Relaxed structures from a DFT study of an interstitial O2 molecule in amorphous In-Ga-Zn oxide (In:Ga:Zn = 5:1:6)

They can include metastable forms and reference structures, such as a clean host or a free molecule. Learned potentials proposed many of the starting structures, and made any amorphous part.

A periodic cell (Ga6In30O92Zn36, net moment 2 μB), relaxed in r2SCAN:
164
Lattice="12.7773 0 0 0 12.7773 0 0 0 12.7773" pbc="T T T"
O 12.602 3.967 0.062
In 2.002 4.606 0.108
Zn 5.145 8.636 0.09
O 1.141 6.534 0.239
O 7.698 0.164 0.322
Zn 4.287 11.958 0.35
In 1.065 8.58 0.624
In 8.522 5.23 0.664
Zn 9.111 11.596 0.679
O 4.307 4.101 0.836
O 9.265 9.74 0.849
O 7.974 7.175 0.923
Zn 5.024 2.295 1.069
O 10.572 5.518 1.357
O 2.604 12.506 1.37
O 10.058 1.992 1.488
Zn 11.83 12.617 1.489
O 12.593 10.739 1.648
O 6.781 2.267 1.692
In 11.504 3.376 1.757
In 11.042 9.32 1.823
In 1.989 1.811 1.867
O 5.538 8.748 1.971
O 5.417 11.915 2.015
Zn 6.874 0.392 2.111
O 12.732 1.551 2.216
O 2.018 4.116 2.179
O 10.126 12.141 2.301
In 6.491 6.919 2.419
O 1.947 8.921 2.449
O 7.477 4.986 2.489
O 4.47 6.364 2.531
Ga 3.783 4.704 2.57
O 12.266 7.614 2.724
O 3.885 1.818 2.765
Zn 3.744 8.252 2.771
Ga 11.212 6.14 3.031
Zn 1.136 10.691 3.048
Zn 5.974 10.301 3.057
Zn 9.712 1.195 3.245
Zn 7.376 3.148 3.213
In 3.705 12.299 3.297
O 11.99 4.506 3.407
O 8.008 0.275 3.732
O 10.222 9.52 3.747
O 4.12 10.28 3.828
Zn 9.075 11.254 3.778
Zn 1.056 4.268 3.915
O 9.184 3.265 3.975
Zn 0.026 1.05 4.139
O 1.552 12.402 4.067
O 9.929 6.574 4.243
O 7.471 10.124 4.232
O 3.838 4.197 4.337
Zn 8.474 5.287 4.26
O 7.261 7.103 4.307
Zn 8.736 8.364 4.269
In 0.912 7.83 4.382
O 1.333 2.443 4.513
Ga 4.439 2.396 4.554
O 3.1 7.656 4.621
O 4.947 0.462 4.751
O 0.587 9.943 4.81
O 11.007 1.089 4.879
O 6.279 2.771 4.868
O 1.283 5.762 5.139
In 7.003 0.794 5.458
In 11.303 9.75 5.55
In 3.791 9.344 5.655
In 10.15 3.007 5.765
In 3.358 5.827 5.785
O 9.534 11.148 5.814
O 12.091 7.857 5.893
Zn 10.634 6.589 6.11
In 1.229 11.591 6.077
Ga 1.916 2.257 6.218
O 8.137 5.06 6.243
O 3.719 2.17 6.304
Zn 6.512 3.971 6.389
O 11.112 4.695 6.442
O 5.378 5.732 6.418
In 6.945 7.048 6.396
O 8.637 8.384 6.388
In 7.55 10.262 6.395
O 3.183 11.145 6.424
Zn 4.38 12.619 6.498
O 8.49 1.619 6.668
Zn 0.176 5.193 6.651
O 5.624 8.825 6.693
O 6.443 12.016 6.816
In 10.41 12.75 6.765
O 12.062 11.262 6.932
O 1.241 0.736 7.099
O 0.975 3.456 7.245
O 2.713 8.112 7.22
O 10.798 1.949 7.541
O 3.226 4.954 7.713
Zn 8.918 5.272 8.044
O 10.239 6.755 8.059
Zn 4.42 2.324 8.229
O 5.964 3.45 8.181
O 4.358 0.335 8.4
In 12.589 2.171 8.381
Zn 5.038 5.167 8.353
O 0.695 6.101 8.377
Ga 1.417 7.832 8.54
In 4.433 8.389 8.453
O 7.956 10.091 8.502
O 7.507 6.709 8.623
In 8.933 8.252 8.651
Zn 12.63 10.425 8.697
Zn 5.789 11.8 8.675
In 8.855 1.808 8.772
O 1.68 10.941 8.844
O 9.713 12.69 8.845
In 2.271 0.165 9.017
In 1.858 4.337 9.124
Zn 11.766 6.598 9.221
O 12.575 8.494 9.222
O 9.057 3.822 9.287
O 4.724 10.238 9.322
O 2.83 2.301 9.48
O 4.913 6.698 9.538
O 0.332 0.786 9.814
O 12.759 3.596 9.922
O 2.652 8.262 9.895
O 11.278 10.744 10.018
In 8.991 11.063 10.034
Zn 6.659 6.865 10.43
O 6.85 11.864 10.404
Zn 10.661 3.981 10.607
O 4.766 4.231 10.621
O 9.416 8.917 10.638
In 2.859 10.312 10.564
O 7.691 1.811 10.709
In 11.434 12.673 10.695
O 5.152 3.08 10.808
Zn 7.718 3.837 10.768
O 11.002 5.874 10.816
Zn 5.973 10.168 10.844
O 2.477 5.077 10.945
Zn 3.341 6.774 10.885
O 10.823 1.988 10.992
Zn 11.414 9.071 10.988
O 2.718 12.445 11.104
Zn 3.363 1.533 11.285
O 6.676 8.529 11.473
Ga 6.664 0.497 11.59
In 0.194 2.242 11.582
O 6.926 5.33 11.681
O 9.66 12.261 11.688
O 1.411 10.061 12.042
O 4.452 10.323 12.129
O 9.181 3.787 12.165
O 5.002 0.944 12.309
In 9.227 1.654 12.408
Zn 8.423 8.54 12.396
O 12.589 0.269 12.486
O 4.229 7.005 12.532
O 2.112 2.398 12.56
In 11.926 6.132 12.606
Zn 5.28 5.458 12.671
O 11.776 8.318 12.731
Zn 1.392 11.894 12.65

A periodic cell (Ga6In30O92Zn36, net moment 2 μB), relaxed in HSE06:
164
Lattice="12.7773 0 0 0 12.7773 0 0 0 12.7773" pbc="T T T"
O 12.596 3.958 0.046
In 1.978 4.598 0.093
Zn 5.164 8.643 0.095
O 7.717 0.181 0.323
O 1.126 6.517 0.259
Zn 4.308 11.955 0.361
In 1.079 8.556 0.615
In 8.521 5.236 0.674
Zn 9.131 11.595 0.668
O 4.311 4.085 0.832
O 9.298 9.736 0.841
O 7.94 7.164 0.91
Zn 5.027 2.283 1.075
O 10.571 5.542 1.337
O 2.616 12.507 1.374
O 10.06 2.018 1.493
Zn 11.838 12.616 1.497
O 6.766 2.256 1.727
In 11.519 3.376 1.734
O 12.586 10.746 1.668
In 1.992 1.8 1.848
In 11.059 9.321 1.827
O 5.528 8.735 1.988
O 5.423 11.914 2.031
Zn 6.889 0.386 2.122
O 12.746 1.557 2.21
O 2.02 4.106 2.156
O 10.118 12.162 2.295
In 6.499 6.921 2.435
O 1.946 8.9 2.433
O 7.491 4.993 2.494
O 4.488 6.339 2.51
Ga 3.781 4.688 2.554
O 12.26 7.619 2.734
O 3.863 1.811 2.773
Zn 3.736 8.22 2.771
Ga 11.206 6.144 3.017
Zn 1.152 10.67 3.045
Zn 5.957 10.289 3.079
Zn 9.708 1.209 3.248
Zn 7.37 3.16 3.227
In 3.714 12.305 3.3
O 11.99 4.513 3.362
O 10.234 9.531 3.745
O 8.011 0.285 3.756
O 4.105 10.292 3.845
Zn 9.083 11.264 3.786
Zn 1.048 4.267 3.892
O 9.167 3.27 4.018
Zn 0.03 1.06 4.133
O 1.554 12.397 4.066
O 9.933 6.578 4.234
O 7.474 10.139 4.242
O 3.829 4.191 4.318
Zn 8.483 5.294 4.279
O 7.265 7.119 4.305
Zn 8.743 8.377 4.287
In 0.897 7.823 4.389
O 1.303 2.459 4.54
Ga 4.43 2.393 4.556
O 3.079 7.65 4.626
O 4.944 0.465 4.757
O 0.598 9.933 4.809
O 11.009 1.09 4.886
O 6.266 2.768 4.88
O 1.274 5.757 5.128
In 7.005 0.809 5.469
In 11.322 9.76 5.532
In 3.773 9.333 5.654
In 10.167 2.989 5.772
In 3.343 5.809 5.76
O 9.557 11.147 5.821
O 12.076 7.869 5.879
Zn 10.635 6.581 6.107
In 1.232 11.595 6.059
Ga 1.903 2.253 6.228
O 3.7 2.176 6.291
O 8.104 5.1 6.256
Zn 6.494 3.989 6.387
O 11.121 4.686 6.412
O 5.353 5.756 6.378
In 6.919 7.064 6.384
O 8.598 8.393 6.394
In 7.565 10.279 6.393
O 3.165 11.126 6.422
Zn 4.382 12.582 6.489
O 8.489 1.623 6.686
Zn 0.188 5.174 6.659
O 5.592 8.822 6.694
O 6.451 12.019 6.81
In 10.422 12.744 6.769
O 12.078 11.261 6.914
O 1.246 0.725 7.103
O 2.697 8.136 7.231
O 0.971 3.439 7.273
O 10.815 1.935 7.537
O 3.187 4.969 7.692
Zn 8.881 5.289 8.056
O 10.216 6.764 8.053
Zn 4.406 2.315 8.201
O 5.928 3.469 8.169
Zn 5.005 5.195 8.304
O 4.348 0.325 8.384
In 12.592 2.155 8.392
O 0.687 6.1 8.382
Ga 1.414 7.825 8.549
In 4.412 8.393 8.45
O 7.987 10.109 8.487
O 7.491 6.728 8.633
In 8.909 8.255 8.645
Zn 12.642 10.432 8.696
Zn 5.783 11.8 8.678
In 8.871 1.81 8.772
O 9.722 12.7 8.837
O 1.689 10.946 8.872
In 2.273 0.159 9.018
In 1.855 4.335 9.132
Zn 11.751 6.612 9.203
O 12.575 8.498 9.216
O 9.072 3.818 9.283
O 4.724 10.226 9.325
O 2.84 2.292 9.492
O 4.899 6.703 9.521
O 0.328 0.78 9.818
O 12.764 3.572 9.923
O 2.646 8.261 9.899
O 11.294 10.763 10.022
In 9.012 11.072 10.016
Zn 6.63 6.862 10.442
O 6.859 11.867 10.401
Zn 10.678 3.982 10.611
O 4.759 4.166 10.621
O 9.42 8.93 10.616
In 2.865 10.304 10.571
O 7.716 1.81 10.711
In 11.44 12.674 10.715
O 5.229 3.085 10.815
Zn 7.752 3.848 10.777
O 11.027 5.875 10.814
Zn 5.973 10.174 10.841
O 2.454 5.078 10.946
Zn 3.343 6.764 10.881
O 10.833 1.983 11.02
Zn 11.41 9.076 10.981
O 2.713 12.428 11.099
Zn 3.346 1.499 11.296
O 6.688 8.54 11.471
Ga 6.688 0.496 11.587
In 0.198 2.232 11.578
O 6.906 5.318 11.685
O 9.659 12.26 11.673
O 1.448 10.044 12.068
O 4.464 10.329 12.128
O 9.182 3.794 12.183
O 5.018 0.942 12.297
In 9.237 1.663 12.416
Zn 8.427 8.545 12.399
O 12.598 0.263 12.487
O 4.239 7.021 12.519
O 2.101 2.39 12.558
In 11.924 6.143 12.601
Zn 5.28 5.478 12.717
O 11.796 8.325 12.73
Zn 1.402 11.882 12.652

A periodic cell (Ga6In30O92Zn36, charge -1, net moment 1 μB), relaxed in r2SCAN:
164
Lattice="12.7773 0 0 0 12.7773 0 0 0 12.7773" pbc="T T T"
O 12.62 3.969 0.063
In 2.022 4.637 0.117
Zn 5.119 8.569 0.081
O 7.708 0.152 0.327
O 1.128 6.55 0.356
Zn 4.288 11.931 0.351
In 8.502 5.239 0.625
In 1.053 8.616 0.631
Zn 9.127 11.601 0.685
O 9.267 9.744 0.843
O 4.306 4.106 0.851
Zn 5.048 2.315 1.014
O 8.003 7.189 0.96
O 10.569 5.505 1.339
O 2.606 12.499 1.368
O 10.088 1.966 1.481
Zn 11.849 12.619 1.482
O 6.782 2.249 1.694
In 11.515 3.369 1.744
O 12.587 10.722 1.653
In 2.018 1.82 1.822
In 11.031 9.31 1.828
O 5.516 8.73 1.961
O 5.419 11.89 2.018
Zn 6.862 0.378 2.107
O 12.764 1.553 2.211
O 2.025 4.105 2.18
O 10.147 12.134 2.306
In 6.456 6.883 2.385
O 7.476 4.973 2.472
O 1.934 8.928 2.467
Ga 3.792 4.705 2.57
O 4.442 6.375 2.637
O 12.24 7.621 2.739
O 3.894 1.803 2.762
Zn 3.731 8.26 2.801
Ga 11.2 6.13 3.017
Zn 5.966 10.276 3.05
Zn 1.127 10.698 3.058
Zn 9.721 1.192 3.243
Zn 7.377 3.142 3.205
In 3.708 12.302 3.296
O 11.992 4.502 3.393
O 8.013 0.268 3.723
O 10.207 9.516 3.749
O 4.115 10.28 3.833
Zn 9.072 11.251 3.773
Zn 1.058 4.261 3.91
O 9.187 3.251 3.965
Zn 0.051 1.062 4.136
O 1.554 12.398 4.072
Zn 8.455 5.29 4.244
O 9.921 6.561 4.237
Zn 8.721 8.351 4.248
O 7.464 10.122 4.227
O 3.84 4.178 4.339
O 7.243 7.097 4.282
In 0.901 7.835 4.388
O 1.345 2.451 4.539
Ga 4.445 2.385 4.551
O 4.959 0.455 4.747
O 3.082 7.685 4.66
O 0.573 9.951 4.823
O 11.025 1.093 4.874
O 6.287 2.768 4.866
O 1.295 5.766 5.12
In 7.007 0.788 5.451
In 11.29 9.752 5.553
In 3.779 9.378 5.676
In 10.163 3.014 5.752
In 3.379 5.826 5.766
O 9.534 11.152 5.809
O 12.073 7.858 5.894
Zn 10.626 6.572 6.106
In 1.222 11.602 6.09
Ga 1.948 2.268 6.238
O 8.145 5.055 6.233
O 3.753 2.148 6.324
Zn 6.493 3.986 6.38
O 11.144 4.692 6.415
O 5.381 5.726 6.429
In 6.934 7.049 6.379
O 8.633 8.38 6.372
In 7.547 10.262 6.388
O 3.187 11.194 6.424
Zn 4.366 12.688 6.519
Zn 0.202 5.203 6.644
O 8.514 1.584 6.651
O 5.617 8.832 6.691
O 6.446 12.017 6.821
In 10.402 12.763 6.76
O 12.053 11.267 6.939
O 1.246 0.748 7.103
O 0.999 3.473 7.246
O 2.688 8.181 7.241
O 10.801 1.963 7.537
O 3.219 5.013 7.713
Zn 8.871 5.267 8.06
O 10.229 6.728 8.061
O 6.015 3.444 8.177
Zn 4.48 2.332 8.332
O 4.378 0.342 8.438
In 12.594 2.195 8.371
Zn 5.018 5.121 8.428
O 0.686 6.118 8.364
In 4.426 8.381 8.453
O 7.985 10.095 8.484
O 7.497 6.73 8.601
Ga 1.404 7.843 8.556
In 8.944 8.251 8.636
Zn 12.627 10.432 8.704
Zn 5.794 11.787 8.676
In 8.848 1.813 8.759
O 1.673 10.963 8.848
O 9.721 12.699 8.846
In 2.274 0.19 9.03
In 1.882 4.35 9.134
Zn 11.762 6.566 9.222
O 12.553 8.495 9.232
O 9.009 3.817 9.299
O 4.73 10.23 9.325
O 2.809 2.315 9.446
O 4.913 6.713 9.553
O 0.327 0.798 9.805
O 12.757 3.61 9.904
O 2.642 8.28 9.906
O 11.279 10.753 10.027
In 8.998 11.066 10.034
Zn 6.675 6.868 10.416
O 6.858 11.83 10.413
Zn 10.588 3.982 10.63
O 4.673 4.242 10.62
O 9.408 8.916 10.633
In 2.861 10.33 10.559
O 7.706 1.754 10.69
In 11.438 12.69 10.693
Zn 7.578 3.758 10.764
O 10.995 5.866 10.829
O 5.199 3.048 10.935
Zn 3.336 6.793 10.895
Zn 5.961 10.153 10.863
O 10.832 2 11.001
O 2.303 5.197 10.951
Zn 11.407 9.067 10.982
O 2.757 12.482 11.096
Zn 3.482 1.62 11.241
O 6.672 8.518 11.486
Ga 6.669 0.473 11.591
In 0.219 2.269 11.557
O 6.997 5.363 11.655
O 9.673 12.26 11.691
O 1.409 10.09 12.042
O 4.434 10.284 12.139
O 9.129 3.753 12.156
O 5.021 0.882 12.339
In 9.229 1.644 12.406
Zn 5.214 5.293 12.39
Zn 8.416 8.536 12.405
O 12.604 0.287 12.481
O 2.146 2.418 12.523
In 11.949 6.129 12.606
O 4.231 6.922 12.552
Zn 1.425 11.942 12.61
O 11.773 8.32 12.724

A periodic cell (Ga6In30O92Zn36, charge -1, net moment 1 μB), relaxed in HSE06:
164
Lattice="12.7773 0 0 0 12.7773 0 0 0 12.7773" pbc="T T T"
O 12.616 3.962 0.049
In 2.001 4.625 0.106
Zn 5.14 8.571 0.083
O 7.73 0.174 0.326
O 1.119 6.537 0.347
Zn 4.309 11.928 0.362
In 8.503 5.244 0.631
In 1.065 8.594 0.622
Zn 9.147 11.602 0.675
O 9.3 9.743 0.834
O 4.306 4.091 0.854
Zn 5.05 2.304 1.012
O 7.978 7.18 0.951
O 10.57 5.526 1.32
O 2.619 12.5 1.374
O 10.083 2.002 1.488
Zn 11.861 12.613 1.491
O 6.761 2.24 1.731
In 11.532 3.369 1.724
O 12.58 10.727 1.673
In 2.022 1.81 1.808
In 11.048 9.311 1.831
O 5.508 8.716 1.975
O 5.427 11.888 2.034
Zn 6.876 0.372 2.116
O 12.776 1.559 2.204
O 2.024 4.099 2.163
O 10.14 12.157 2.3
In 6.459 6.879 2.397
O 7.489 4.979 2.473
O 1.931 8.906 2.451
Ga 3.787 4.694 2.561
O 4.452 6.356 2.632
O 12.236 7.621 2.745
O 3.87 1.794 2.775
Zn 3.723 8.232 2.805
Ga 11.193 6.133 3.003
Zn 5.95 10.262 3.069
Zn 1.145 10.678 3.053
Zn 9.716 1.204 3.244
Zn 7.371 3.154 3.218
In 3.719 12.307 3.298
O 11.99 4.507 3.356
O 8.016 0.277 3.746
O 10.217 9.525 3.745
O 4.099 10.289 3.848
Zn 9.08 11.26 3.78
Zn 1.05 4.261 3.894
O 9.169 3.259 4.011
Zn 0.057 1.07 4.128
O 1.556 12.394 4.069
O 9.923 6.567 4.225
O 7.467 10.134 4.236
O 3.831 4.174 4.329
Zn 8.463 5.297 4.26
O 7.241 7.109 4.279
Zn 8.722 8.363 4.263
In 0.886 7.829 4.393
Ga 4.435 2.381 4.556
O 1.317 2.466 4.565
O 3.058 7.681 4.669
O 4.96 0.456 4.753
O 0.583 9.943 4.819
O 11.027 1.095 4.877
O 6.273 2.765 4.879
O 1.284 5.762 5.116
In 7.008 0.801 5.461
In 11.308 9.763 5.534
In 3.763 9.368 5.677
In 10.191 2.994 5.753
In 3.36 5.812 5.752
O 9.556 11.15 5.814
O 12.058 7.871 5.879
Zn 10.623 6.571 6.101
In 1.223 11.607 6.067
Ga 1.933 2.263 6.249
O 8.105 5.102 6.243
O 3.732 2.144 6.313
Zn 6.472 4.009 6.374
O 11.143 4.688 6.389
O 5.351 5.754 6.408
In 6.908 7.065 6.367
O 8.594 8.389 6.376
In 7.56 10.279 6.384
O 3.167 11.175 6.422
Zn 4.362 12.659 6.511
O 8.521 1.573 6.667
Zn 0.206 5.185 6.654
O 5.589 8.832 6.694
O 6.453 12.02 6.815
In 10.409 12.758 6.763
O 12.069 11.266 6.921
O 1.247 0.736 7.107
O 0.987 3.456 7.268
O 2.68 8.195 7.256
O 10.82 1.951 7.531
O 3.186 5.008 7.696
Zn 8.843 5.284 8.066
O 10.209 6.744 8.054
O 5.978 3.461 8.161
Zn 4.46 2.326 8.309
O 4.367 0.334 8.424
In 12.599 2.174 8.384
Zn 4.988 5.141 8.393
O 0.682 6.117 8.37
In 4.41 8.389 8.453
O 8.017 10.115 8.469
O 7.485 6.749 8.611
Ga 1.405 7.837 8.567
In 8.921 8.257 8.629
Zn 12.637 10.441 8.702
Zn 5.789 11.79 8.678
In 8.869 1.812 8.758
O 9.734 12.706 8.84
O 1.682 10.965 8.881
In 2.274 0.18 9.031
In 1.873 4.344 9.139
Zn 11.748 6.587 9.205
O 12.557 8.501 9.225
O 9.027 3.811 9.288
O 4.731 10.223 9.329
O 2.799 2.305 9.445
O 4.902 6.721 9.537
O 0.323 0.788 9.811
O 12.761 3.585 9.907
O 2.637 8.279 9.915
O 11.294 10.77 10.031
In 9.018 11.074 10.017
Zn 6.652 6.87 10.426
O 6.87 11.836 10.41
Zn 10.604 3.982 10.633
O 4.692 4.21 10.642
O 9.413 8.928 10.61
In 2.869 10.324 10.569
O 7.73 1.757 10.688
In 11.445 12.689 10.715
Zn 7.615 3.768 10.766
O 11.023 5.866 10.825
O 5.199 3.039 10.94
Zn 3.335 6.779 10.89
Zn 5.962 10.163 10.862
O 10.844 1.994 11.027
O 2.301 5.181 10.951
Zn 11.403 9.072 10.976
O 2.758 12.473 11.091
Zn 3.472 1.597 11.241
O 6.685 8.531 11.483
Ga 6.692 0.478 11.587
In 0.223 2.257 11.556
O 6.998 5.357 11.659
O 9.671 12.261 11.676
O 1.446 10.077 12.069
O 4.446 10.287 12.139
O 9.134 3.761 12.168
O 5.039 0.872 12.332
In 9.241 1.655 12.413
Zn 5.213 5.289 12.405
Zn 8.42 8.541 12.41
O 12.614 0.281 12.482
O 2.136 2.409 12.524
O 4.25 6.928 12.534
In 11.947 6.139 12.601
Zn 1.44 11.936 12.61
O 11.793 8.325 12.724

A periodic cell (Ga6In30O92Zn36, charge -2), relaxed in r2SCAN:
164
Lattice="12.7773 0 0 0 12.7773 0 0 0 12.7773" pbc="T T T"
O 12.522 4.014 0.046
In 1.887 4.713 0.097
Zn 5.177 8.509 0.078
O 7.703 0.088 0.33
Zn 4.294 11.924 0.364
In 8.391 5.212 0.538
O 1.04 6.617 0.466
In 0.973 8.701 0.712
Zn 9.095 11.536 0.659
O 7.743 7.114 0.802
O 4.454 4.056 0.873
O 9.169 9.669 0.881
Zn 5.136 2.268 1.061
O 10.444 5.736 1.319
O 10.282 1.61 1.412
O 2.626 12.539 1.366
Zn 11.778 0.012 1.46
In 11.202 3.45 1.618
O 12.654 10.786 1.626
O 6.905 2.224 1.698
In 2.035 1.873 1.792
In 10.993 9.508 1.867
O 5.511 8.73 1.981
O 5.436 11.893 2.044
Zn 6.909 0.347 2.125
O 2.072 4.137 2.133
O 0.028 1.612 2.219
O 10.186 11.887 2.29
In 6.411 6.854 2.41
Ga 3.837 4.692 2.511
O 7.517 4.981 2.515
O 1.94 8.953 2.526
O 4.402 6.39 2.684
O 3.925 1.807 2.764
O 12.222 7.749 2.762
Zn 3.736 8.296 2.837
Ga 11.181 6.247 2.969
Zn 5.959 10.278 3.075
Zn 1.138 10.77 3.074
Zn 7.494 3.132 3.213
O 11.971 4.588 3.178
Zn 9.8 1.111 3.285
In 3.726 12.347 3.307
O 8.063 0.22 3.738
O 9.372 3.093 3.789
Zn 0.971 4.28 3.804
O 10.198 9.49 3.816
Zn 9.059 11.208 3.817
O 4.108 10.318 3.856
Zn 0.086 1.135 4.122
O 1.606 12.449 4.086
O 3.944 4.174 4.289
Zn 8.419 5.363 4.27
O 9.926 6.576 4.264
O 7.217 7.068 4.334
Zn 8.717 8.336 4.322
O 7.44 10.092 4.277
In 0.936 7.871 4.372
Ga 4.53 2.394 4.541
O 1.368 2.531 4.549
O 3.141 7.72 4.725
O 5.024 0.473 4.753
O 0.607 10.001 4.837
O 11.08 1.013 4.88
O 6.384 2.758 4.871
O 1.35 5.779 5.015
In 7.069 0.772 5.478
In 11.338 9.777 5.57
In 3.459 5.791 5.668
In 3.724 9.469 5.711
In 10.053 3.1 5.769
O 12.12 7.88 5.901
O 9.543 11.139 5.856
Zn 10.732 6.535 6.092
In 1.231 11.68 6.095
Ga 2.023 2.328 6.23
O 8.398 4.679 6.173
O 3.832 2.192 6.32
O 11.292 4.677 6.293
Zn 6.587 3.931 6.431
O 5.487 5.628 6.407
In 6.808 7.164 6.425
O 8.563 8.365 6.405
In 7.569 10.3 6.432
Zn 4.363 0.048 6.549
O 3.203 11.307 6.455
Zn 0.322 5.235 6.595
In 10.419 0.028 6.735
O 8.583 1.542 6.687
O 5.548 8.878 6.732
O 12.081 11.296 6.95
O 6.455 12.034 6.855
O 1.287 0.818 7.095
O 1.11 3.544 7.253
O 2.593 8.376 7.278
O 10.85 2.024 7.521
O 3.218 5.199 7.682
Zn 8.866 5.246 8.035
O 10.235 6.686 8.026
In 12.655 2.278 8.333
O 6.112 3.498 8.278
O 0.683 6.155 8.337
O 4.401 0.409 8.489
Zn 4.975 5.163 8.473
O 7.489 6.679 8.546
In 4.331 8.462 8.488
O 7.994 10.059 8.508
Zn 4.554 2.37 8.576
Ga 1.366 7.882 8.581
In 8.948 8.205 8.645
Zn 12.637 10.455 8.708
Zn 5.784 11.828 8.696
O 9.786 12.659 8.832
In 9.11 1.832 8.907
O 1.664 11.025 8.904
In 2.271 0.247 9.066
In 1.938 4.419 9.159
Zn 11.764 6.504 9.216
O 12.504 8.504 9.239
O 8.934 3.851 9.348
O 4.693 10.301 9.35
O 2.733 2.366 9.41
O 4.913 6.811 9.546
O 0.299 0.852 9.778
O 12.768 3.668 9.884
O 2.604 8.324 9.944
O 11.289 10.756 10.036
In 9.017 11.048 10.03
Zn 7.001 3.615 10.208
Zn 6.667 6.791 10.427
O 6.871 11.815 10.413
O 4.529 4.315 10.469
O 9.421 8.888 10.626
In 2.85 10.386 10.61
O 7.71 1.75 10.74
O 5.084 2.945 10.727
Zn 10.422 4.047 10.75
In 11.442 12.703 10.665
O 10.677 2.002 10.811
O 10.931 5.913 10.833
Zn 3.34 6.839 10.929
Zn 5.951 10.144 10.855
O 2.075 5.409 10.957
Zn 11.424 9.065 10.966
O 2.763 12.552 11.13
Zn 3.504 1.73 11.287
O 6.675 8.495 11.411
In 0.179 2.337 11.517
O 7.044 5.15 11.501
Ga 6.663 0.449 11.599
O 9.688 12.235 11.691
O 1.419 10.139 12.092
Zn 5.182 5.133 12.209
O 4.456 10.258 12.169
O 12.586 0.372 12.439
O 5.047 0.864 12.385
In 9.185 1.617 12.398
Zn 8.397 8.503 12.373
O 2.109 2.511 12.497
O 4.328 6.837 12.534
O 9.529 3.699 12.582
In 11.879 6.224 12.617
Zn 1.394 11.999 12.647
O 11.732 8.415 12.744

A periodic cell (Ga6In30O92Zn36, charge -2), relaxed in HSE06:
164
Lattice="12.7773 0 0 0 12.7773 0 0 0 12.7773" pbc="T T T"
O 12.507 4.009 0.024
In 1.833 4.706 0.088
Zn 5.19 8.512 0.084
O 7.728 0.104 0.329
O 1.019 6.622 0.422
Zn 4.317 11.925 0.376
In 8.373 5.214 0.548
In 0.97 8.7 0.702
Zn 9.127 11.547 0.653
O 7.741 7.111 0.819
O 4.493 4.039 0.895
O 9.198 9.678 0.877
Zn 5.152 2.25 1.073
O 10.44 5.741 1.304
O 10.293 1.64 1.41
O 2.642 12.541 1.369
Zn 11.792 0.014 1.459
In 11.202 3.466 1.587
O 12.641 10.767 1.64
O 6.903 2.206 1.736
In 2.046 1.865 1.777
In 11 9.493 1.873
O 5.505 8.718 1.996
Zn 6.931 0.333 2.137
O 2.077 4.141 2.108
O 5.445 11.89 2.063
O 0.054 1.599 2.212
O 10.185 11.923 2.292
In 6.41 6.851 2.421
Ga 3.84 4.683 2.503
O 7.522 4.984 2.524
O 1.928 8.919 2.515
O 4.412 6.376 2.679
O 3.908 1.8 2.776
O 12.212 7.735 2.761
Zn 3.727 8.272 2.845
Ga 11.168 6.24 2.96
O 11.965 4.585 3.144
Zn 5.944 10.264 3.096
Zn 1.149 10.748 3.069
Zn 7.491 3.135 3.231
Zn 9.806 1.123 3.294
In 3.735 12.348 3.31
O 8.069 0.22 3.766
O 9.36 3.079 3.831
Zn 0.966 4.278 3.786
O 10.21 9.501 3.815
Zn 9.073 11.216 3.823
O 4.09 10.319 3.868
Zn 0.092 1.142 4.115
O 1.615 12.438 4.08
O 3.933 4.172 4.284
Zn 8.412 5.383 4.286
O 9.922 6.585 4.253
O 7.209 7.077 4.338
Zn 8.714 8.351 4.335
O 7.449 10.1 4.286
In 0.923 7.86 4.367
Ga 4.517 2.39 4.547
O 1.349 2.543 4.566
O 3.121 7.708 4.736
O 5.022 0.471 4.757
O 0.618 9.99 4.834
O 11.093 0.997 4.888
O 6.367 2.755 4.888
O 1.339 5.774 5.01
In 7.067 0.785 5.485
In 11.36 9.788 5.554
In 3.444 5.777 5.665
In 3.702 9.456 5.713
In 10.039 3.11 5.79
O 12.109 7.891 5.88
O 9.57 11.137 5.864
Zn 10.726 6.543 6.089
In 1.232 11.687 6.071
Ga 2.008 2.322 6.237
O 8.392 4.679 6.181
O 3.81 2.18 6.309
O 11.284 4.686 6.279
Zn 6.573 3.953 6.429
O 5.47 5.652 6.398
In 6.773 7.194 6.42
O 8.524 8.375 6.41
In 7.6 10.326 6.426
Zn 4.353 0.024 6.541
O 3.183 11.288 6.453
Zn 0.322 5.221 6.601
In 10.43 0.035 6.729
O 8.585 1.537 6.698
O 5.509 8.877 6.738
O 6.469 12.037 6.849
O 12.099 11.294 6.934
O 1.286 0.806 7.096
O 1.091 3.527 7.264
O 2.589 8.376 7.296
O 10.855 2.028 7.518
O 3.203 5.163 7.666
Zn 8.845 5.264 8.042
O 10.213 6.711 8.023
In 12.651 2.264 8.342
O 6.098 3.509 8.271
O 0.683 6.154 8.346
O 4.396 0.399 8.476
Zn 4.958 5.167 8.465
O 7.473 6.697 8.545
In 4.316 8.471 8.495
O 8.024 10.082 8.492
Zn 4.55 2.361 8.563
Ga 1.368 7.877 8.595
In 8.92 8.214 8.643
Zn 12.651 10.466 8.705
Zn 5.784 11.825 8.695
O 9.8 12.675 8.824
In 9.116 1.833 8.897
O 1.676 11.03 8.94
In 2.272 0.244 9.067
In 1.931 4.405 9.156
Zn 11.75 6.526 9.197
O 12.51 8.511 9.234
O 8.936 3.843 9.337
O 2.733 2.355 9.405
O 4.698 10.293 9.359
O 4.9 6.817 9.53
O 0.295 0.843 9.775
O 0.016 3.642 9.885
O 2.6 8.327 9.956
O 11.3 10.775 10.031
In 9.036 11.06 10.011
Zn 7 3.61 10.211
Zn 6.64 6.794 10.437
O 6.884 11.819 10.412
O 4.558 4.289 10.47
O 9.418 8.903 10.605
In 2.861 10.387 10.622
O 7.732 1.749 10.741
O 5.085 2.942 10.708
In 11.444 12.708 10.67
O 10.692 2.006 10.831
Zn 10.395 4.053 10.763
O 10.947 5.909 10.825
Zn 3.334 6.83 10.928
Zn 5.956 10.153 10.861
O 2.113 5.365 10.959
Zn 11.413 9.076 10.952
O 2.773 12.556 11.123
Zn 3.509 1.728 11.284
O 6.689 8.505 11.415
In 0.181 2.326 11.512
O 7.042 5.151 11.509
Ga 6.688 0.45 11.599
O 9.69 12.238 11.673
O 1.456 10.139 12.118
Zn 5.168 5.119 12.214
O 4.468 10.263 12.171
O 12.592 0.366 12.431
O 5.07 0.859 12.382
In 9.201 1.621 12.397
Zn 8.399 8.51 12.386
O 2.1 2.508 12.498
O 4.349 6.842 12.515
O 9.502 3.705 12.588
In 11.856 6.249 12.608
Zn 1.419 12.011 12.633
O 11.737 8.425 12.734
